Relaxed structures: P63/mcm Hf5Si3(0001) on Fm-3m Cu(111)

1 cell of Hf5Si3(0001) on 9 of Cu(111), with [1-210] along [10-1]; the film is strained by −3.5% and −3.5% in the plane and +1.9% along its normal. The learned potential PET-MAD placed the film on the substrate, for up to three pairs of terminations. DFT then relaxed up to 6 Å on each side of the interface, with the rest of the substrate held and the rest of the film rigid, and the same atoms of each slab alone.

The interface (54 Cu, 25 Hf and 15 Si atoms), relaxed in r2SCAN+rVV10:
94
Lattice="7.5718 0 0 -3.7859 6.5574 0 0 0 38.4" pbc="T T F"
Cu 1.262 0.724 6.574
Cu 3.786 0.724 6.574
Cu 6.31 0.724 6.574
Cu 0.001 2.909 6.574
Cu 2.524 2.909 6.574
Cu 5.048 2.909 6.574
Cu -1.261 5.095 6.574
Cu 1.262 5.095 6.574
Cu 3.786 5.095 6.574
Cu 0 1.452 8.602
Cu 2.524 1.452 8.602
Cu 5.048 1.452 8.602
Cu -1.262 3.638 8.602
Cu 1.262 3.638 8.602
Cu 3.786 3.638 8.602
Cu -2.524 5.824 8.602
Cu 0 5.824 8.602
Cu 2.524 5.824 8.602
Cu 0.005 0.002 10.634
Cu 2.529 0.002 10.634
Cu 5.053 0.002 10.634
Cu -1.257 2.188 10.634
Cu 1.267 2.188 10.634
Cu 3.791 2.188 10.634
Cu -2.519 4.374 10.634
Cu 0.005 4.374 10.634
Cu 2.529 4.374 10.634
Cu -1.225 5.085 12.641
Cu 1.274 0.739 12.66
Cu 3.774 0.731 12.709
Cu 6.3 0.737 12.681
Cu 0.016 2.923 12.688
Cu 2.537 2.93 12.724
Cu 5.048 2.912 12.714
Cu 1.268 5.087 12.685
Cu 3.782 5.094 12.671
Cu -2.439 5.787 14.582
Cu -0.001 1.475 14.675
Cu -1.231 3.647 14.735
Cu 0.038 5.798 14.749
Cu 2.482 5.827 14.693
Cu 4.968 1.439 14.791
Cu 2.496 1.523 14.789
Cu 3.812 3.66 14.84
Cu 1.26 3.636 14.853
Cu -3.63 6.434 16.443
Cu 2.572 0.032 16.644
Cu 6.25 2.174 16.668
Cu -2.37 4.383 16.83
Cu 2.519 4.481 16.828
Cu 5.009 0.005 16.998
Cu 1.098 2.159 16.98
Cu 0.026 4.402 17.016
Hf 3.666 2.272 17.61
Cu 6.978 0.638 18.389
Si 4.076 4.734 18.827
Hf -1.248 3.12 19.346
Hf -1.233 6.254 19.293
Si 1.224 2.018 19.434
Hf 1.461 4.659 19.464
Si 4.986 0.742 19.59
Hf 3.547 2.675 20.644
Hf 7.372 0.078 20.756
Si 2.084 0.69 22.014
Si 5.84 2.044 21.976
Hf 0.711 2.991 22.172
Hf -2.046 4.642 22.217
Hf 0.715 6.291 22.211
Si 2.741 4.636 22.267
Hf 7.366 0.308 23.541
Hf 3.587 2.425 23.52
Si 5.07 0.666 24.939
Si 1.282 2.065 24.941
Hf -1.153 3.008 24.939
Hf 1.687 4.644 24.941
Si 4.387 4.649 24.941
Hf -1.151 6.286 24.939
Hf 7.364 0.274 26.342
Hf 3.581 2.459 26.325
Si 2.077 0.658 27.727
Si 5.891 2.059 27.727
Hf 0.747 3.003 27.711
Hf -2.103 4.641 27.708
Si 2.771 4.662 27.726
Hf 0.737 6.287 27.71
Hf 3.582 2.461 29.093
Hf 7.361 0.272 29.26
Hf -1.12 3.061 30.345
Hf 1.624 4.651 30.349
Hf -1.126 6.237 30.348
Si 5.072 0.735 30.575
Si 1.333 2.037 30.554
Si 4.333 4.619 30.569
Hf 3.568 2.464 31.901

The strained slab of P63/mcm Hf5Si3(0001) alone (25 Hf and 15 Si atoms), relaxed in r2SCAN+rVV10:
40
Lattice="7.5718 0 0 -3.7859 6.5574 0 0 0 28" pbc="T T F"
Hf 3.56 2.452 7.032
Si 5.06 0.696 8.283
Si 1.286 2.04 8.275
Si 4.339 4.634 8.261
Hf -1.158 3.038 8.612
Hf 1.637 4.635 8.61
Hf -1.15 6.26 8.612
Hf 7.352 0.266 9.622
Hf 3.561 2.462 9.822
Si 2.053 0.655 11.185
Si 5.876 2.05 11.185
Si 2.754 4.665 11.188
Hf 0.718 6.292 11.246
Hf 0.732 3.002 11.251
Hf -2.123 4.634 11.252
Hf 7.35 0.27 12.59
Hf 3.559 2.457 12.601
Si 5.051 0.662 14
Si 1.263 2.061 14.002
Hf -1.173 3.004 14
Hf 1.668 4.641 14.002
Si 4.368 4.645 14.002
Hf -1.17 6.282 14
Hf 7.345 0.27 15.403
Hf 3.561 2.455 15.386
Si 2.058 0.654 16.788
Si 5.872 2.055 16.788
Hf 0.728 2.999 16.772
Hf -2.122 4.637 16.769
Si 2.752 4.658 16.787
Hf 0.718 6.284 16.77
Hf 3.563 2.457 18.154
Hf 7.342 0.268 18.321
Hf -1.139 3.057 19.406
Hf 1.605 4.647 19.41
Hf -1.146 6.233 19.409
Si 5.053 0.73 19.635
Si 1.313 2.033 19.615
Si 4.313 4.615 19.63
Hf 3.548 2.46 20.962

The interface (54 Cu, 25 Hf and 15 Si atoms), relaxed in r2SCAN+rVV10:
94
Lattice="7.5718 0 0 -3.7859 6.5574 0 0 0 38.4" pbc="T T F"
Cu 1.262 0.724 6.79
Cu 3.786 0.724 6.79
Cu 6.31 0.724 6.79
Cu 0.001 2.909 6.79
Cu 2.524 2.909 6.79
Cu 5.048 2.909 6.79
Cu -1.261 5.095 6.79
Cu 1.262 5.095 6.79
Cu 3.786 5.095 6.79
Cu 0 1.452 8.817
Cu 2.524 1.452 8.817
Cu 5.048 1.452 8.817
Cu -1.262 3.638 8.817
Cu 1.262 3.638 8.817
Cu 3.786 3.638 8.817
Cu -2.524 5.824 8.817
Cu 0 5.824 8.817
Cu 2.524 5.824 8.817
Cu 0.005 0.002 10.85
Cu 2.529 0.002 10.85
Cu 5.053 0.002 10.85
Cu -1.257 2.188 10.85
Cu 1.267 2.188 10.85
Cu 3.791 2.188 10.85
Cu -2.519 4.374 10.85
Cu 0.005 4.374 10.85
Cu 2.529 4.374 10.85
Cu 1.284 0.728 12.892
Cu 3.797 0.734 12.902
Cu 6.322 0.734 12.915
Cu 0.008 2.919 12.904
Cu 2.535 2.925 12.91
Cu 5.046 2.916 12.895
Cu -1.254 5.105 12.916
Cu 1.275 5.124 12.889
Cu 3.796 5.107 12.913
Cu 0.048 1.455 14.931
Cu -1.283 3.626 14.94
Cu 1.263 3.703 14.92
Cu 2.553 1.487 14.953
Cu 5.06 1.453 14.967
Cu 3.791 3.662 14.983
Cu -2.514 5.833 14.981
Cu -0.004 5.848 14.961
Cu 2.546 5.847 14.989
Cu 1.325 2.336 16.94
Cu 2.519 0.107 17.02
Cu -1.159 2.096 16.977
Cu -0.121 4.36 16.983
Cu 1.218 6.509 17.043
Cu 3.885 2.181 17.061
Cu -2.538 4.395 17.067
Cu 2.552 4.411 17.056
Cu -3.749 6.551 17.082
Si 6.147 0.412 19.037
Si 3.037 3.027 19.082
Si -1.467 5.559 19.054
Hf 0.988 1.379 19.318
Hf 5.749 2.999 19.331
Hf 0.989 4.616 19.328
Hf 3.837 0.806 20.327
Hf 3.832 5.199 20.354
Si 1.539 0.424 21.894
Hf 6.667 1.361 21.926
Hf 1.95 3 21.934
Si 4.635 3.003 21.893
Hf -0.902 4.65 21.932
Si 1.538 5.584 21.904
Hf 3.833 0.818 23.268
Hf 3.837 5.192 23.276
Si 6.129 0.426 24.683
Hf 0.994 1.365 24.683
Si 3.026 3.003 24.682
Hf 5.728 3.006 24.682
Hf 0.997 4.644 24.682
Si -1.438 5.586 24.684
Hf 3.835 0.82 26.072
Hf 3.834 5.19 26.071
Si 1.537 0.429 27.449
Si 4.648 3.005 27.449
Hf 6.672 1.359 27.46
Hf 1.945 3.005 27.461
Hf -0.9 4.648 27.456
Si 1.535 5.58 27.452
Hf 3.834 0.821 28.899
Hf 3.837 5.189 28.899
Hf 0.984 1.393 30.119
Hf 5.757 3.007 30.114
Hf 0.984 4.62 30.116
Si 6.108 0.386 30.344
Si -1.461 5.626 30.341
Si 3.078 3.009 30.354
Hf 3.829 0.821 31.705
Hf 3.84 5.201 31.704

The strained slab of P63/mcm Hf5Si3(0001) alone (25 Hf and 15 Si atoms), relaxed in r2SCAN+rVV10:
40
Lattice="7.5718 0 0 -3.7859 6.5574 0 0 0 25.6" pbc="T T F"
Si 6.173 0.51 6.443
Si 3.032 3.068 6.436
Si -1.399 5.626 6.434
Hf 1.021 1.436 6.654
Hf 5.765 3.069 6.654
Hf 1.02 4.7 6.65
Hf 3.861 0.881 7.7
Hf 3.866 5.251 7.7
Si 1.568 0.484 9.233
Si 4.668 3.067 9.233
Si 1.57 5.651 9.229
Hf 6.702 1.425 9.305
Hf 1.976 3.067 9.301
Hf -0.871 4.711 9.301
Hf 3.865 0.881 10.628
Hf 3.864 5.254 10.629
Si 6.159 0.488 12.041
Hf 1.023 1.427 12.041
Si 3.056 3.065 12.039
Hf 5.758 3.068 12.04
Hf 1.026 4.706 12.039
Si -1.409 5.648 12.041
Hf 3.865 0.882 13.43
Hf 3.864 5.253 13.429
Si 1.567 0.491 14.807
Hf 6.701 1.421 14.818
Hf 1.974 3.067 14.819
Si 4.678 3.067 14.807
Hf -0.871 4.71 14.814
Si 1.565 5.642 14.81
Hf 3.863 0.883 16.257
Hf 3.866 5.252 16.256
Hf 1.014 1.455 17.476
Hf 5.787 3.069 17.471
Hf 1.014 4.682 17.474
Si 6.138 0.449 17.702
Si 3.108 3.071 17.712
Si -1.431 5.688 17.699
Hf 3.859 0.883 19.062
Hf 3.87 5.263 19.062

The interface (54 Cu, 25 Hf and 15 Si atoms), relaxed in r2SCAN+rVV10:
94
Lattice="7.5718 0 0 -3.7859 6.5574 0 0 0 38.4" pbc="T T F"
Cu 1.262 0.724 6.989
Cu 3.786 0.724 6.989
Cu 6.31 0.724 6.989
Cu 0.001 2.909 6.989
Cu 2.524 2.909 6.989
Cu 5.048 2.909 6.989
Cu -1.261 5.095 6.989
Cu 1.262 5.095 6.989
Cu 3.786 5.095 6.989
Cu 0 1.452 9.016
Cu 2.524 1.452 9.016
Cu 5.048 1.452 9.016
Cu -1.262 3.638 9.016
Cu 1.262 3.638 9.016
Cu 3.786 3.638 9.016
Cu -2.524 5.824 9.016
Cu 0 5.824 9.016
Cu 2.524 5.824 9.016
Cu 0.005 0.002 11.049
Cu 2.529 0.002 11.049
Cu 5.053 0.002 11.049
Cu -1.257 2.188 11.049
Cu 1.267 2.188 11.049
Cu 3.791 2.188 11.049
Cu -2.519 4.374 11.049
Cu 0.005 4.374 11.049
Cu 2.529 4.374 11.049
Cu 3.789 0.74 13.049
Cu 5.046 2.908 13.048
Cu 1.233 0.709 13.109
Cu 6.353 0.708 13.117
Cu 0.012 2.892 13.138
Cu 2.543 2.92 13.054
Cu -1.27 5.112 13.139
Cu 1.289 5.118 13.14
Cu 3.798 5.139 13.121
Cu 2.409 1.411 15.03
Cu 5.155 1.398 15.039
Cu -1.37 3.574 15.071
Cu 1.383 3.596 15.088
Cu 3.8 3.769 15.061
Cu 0.001 5.975 15.089
Cu 2.55 5.815 15.448
Cu -0.025 1.463 15.459
Cu -2.498 5.86 15.47
Cu 3.78 2.163 16.66
Cu -0.016 4.375 16.678
Cu 4.97 0.015 17.426
Cu 1.331 2.252 17.422
Cu 5.087 4.274 17.427
Cu 2.563 4.424 17.837
Cu -3.776 6.55 17.793
Cu -1.203 2.134 17.877
Cu -1.314 6.55 17.883
Hf 3.807 2.195 19
Hf 0.034 4.369 19.006
Hf 0.932 1.572 20.247
Hf 5.79 0.001 20.252
Hf -2.855 4.992 20.256
Si 3.055 0.004 20.415
Si -1.488 2.624 20.42
Si 2.299 3.937 20.445
Hf 3.82 2.181 21.76
Hf 0.018 4.378 21.759
Si 4.614 0.002 23.128
Si 1.521 2.589 23.113
Si -2.268 3.974 23.128
Hf 1.904 0.002 23.164
Hf -0.912 1.628 23.164
Hf 2.873 4.932 23.175
Hf 3.813 2.187 24.53
Hf 0.026 4.373 24.529
Hf 5.705 0.002 25.919
Hf 0.974 1.64 25.919
Si -1.461 2.582 25.921
Si 2.32 3.979 25.92
Hf -2.815 4.918 25.921
Si -0.782 6.556 25.919
Hf 3.812 2.186 27.322
Hf 0.024 4.373 27.323
Hf 1.919 0.001 28.666
Si 4.618 0.001 28.719
Hf -0.924 1.645 28.661
Si 1.514 2.579 28.72
Si -2.27 3.979 28.719
Hf 2.862 4.912 28.663
Hf 3.813 2.187 30.205
Hf 0.023 4.372 30.206
Hf 5.765 0.003 31.34
Hf 0.948 1.595 31.346
Hf -2.839 4.968 31.348
Si 3.008 0.002 31.416
Si -1.461 2.582 31.422
Si 2.324 3.982 31.415

The strained slab of P63/mcm Hf5Si3(0001) alone (25 Hf and 15 Si atoms), relaxed in r2SCAN+rVV10:
40
Lattice="7.5718 0 0 -3.7859 6.5574 0 0 0 25.6" pbc="T T F"
Hf 3.807 2.202 6.535
Hf 0.03 4.355 6.534
Si 3.05 0.001 7.815
Si -1.485 2.616 7.845
Si 2.302 3.945 7.852
Hf 5.741 0.002 8.173
Hf 0.954 1.606 8.164
Hf -2.829 4.949 8.165
Hf 3.81 2.182 9.344
Hf 0.024 4.378 9.343
Hf 1.914 0.002 10.832
Si 4.622 0.002 10.78
Hf -0.921 1.641 10.831
Si 1.512 2.578 10.774
Si -2.274 3.982 10.774
Hf 2.866 4.922 10.828
Hf 3.811 2.188 12.172
Hf 0.024 4.375 12.171
Si 3.002 0.001 13.561
Hf 5.704 0.004 13.561
Hf 0.972 1.641 13.561
Si -1.462 2.584 13.563
Si 2.319 3.981 13.562
Hf -2.816 4.92 13.563
Hf 3.81 2.188 14.964
Hf 0.023 4.375 14.965
Hf 1.917 0.003 16.308
Hf -0.926 1.646 16.303
Hf 2.86 4.914 16.305
Si 4.617 0.003 16.361
Si 1.513 2.581 16.362
Si -2.272 3.98 16.361
Hf 3.812 2.189 17.847
Hf 0.022 4.374 17.848
Hf 5.764 0.005 18.982
Hf 0.947 1.597 18.988
Hf -2.84 4.97 18.99
Si 3.006 0.004 19.058
Si -1.463 2.584 19.064
Si 2.323 3.984 19.057
